Relaxed crystal structures

BaLa2NiO5 (I4/mcm), relaxed in r2SCAN:
{"group": "I4/mcm", "cell": {"a": 6.869, "c": 11.652}, "sites": [["Ba", "4a", 0, 0, 0.25], ["La", "8h", 0.1746, 0.6746, 0], ["Ni", "4b", 0, 0.5, 0.25], ["O", "4c", 0, 0, 0], ["O", "16l", 0.3597, 0.8597, 0.1324]]}

La2NiHfO6 (P21/c), relaxed in r2SCAN:
{"group": "P2_1/n", "cell": {"a": 5.644, "b": 5.747, "c": 8.028, "beta": 89.62}, "sites": [["La", "4e", 0.9892, 0.0441, 0.2485], ["Hf", "2b", 0.5, 0, 0], ["Ni", "2c", 0.5, 0, 0.5], ["O", "4e", 0.093, 0.4723, 0.2509], ["O", "4e", 0.7039, 0.292, 0.0504], ["O", "4e", 0.2064, 0.2042, 0.9523]]}
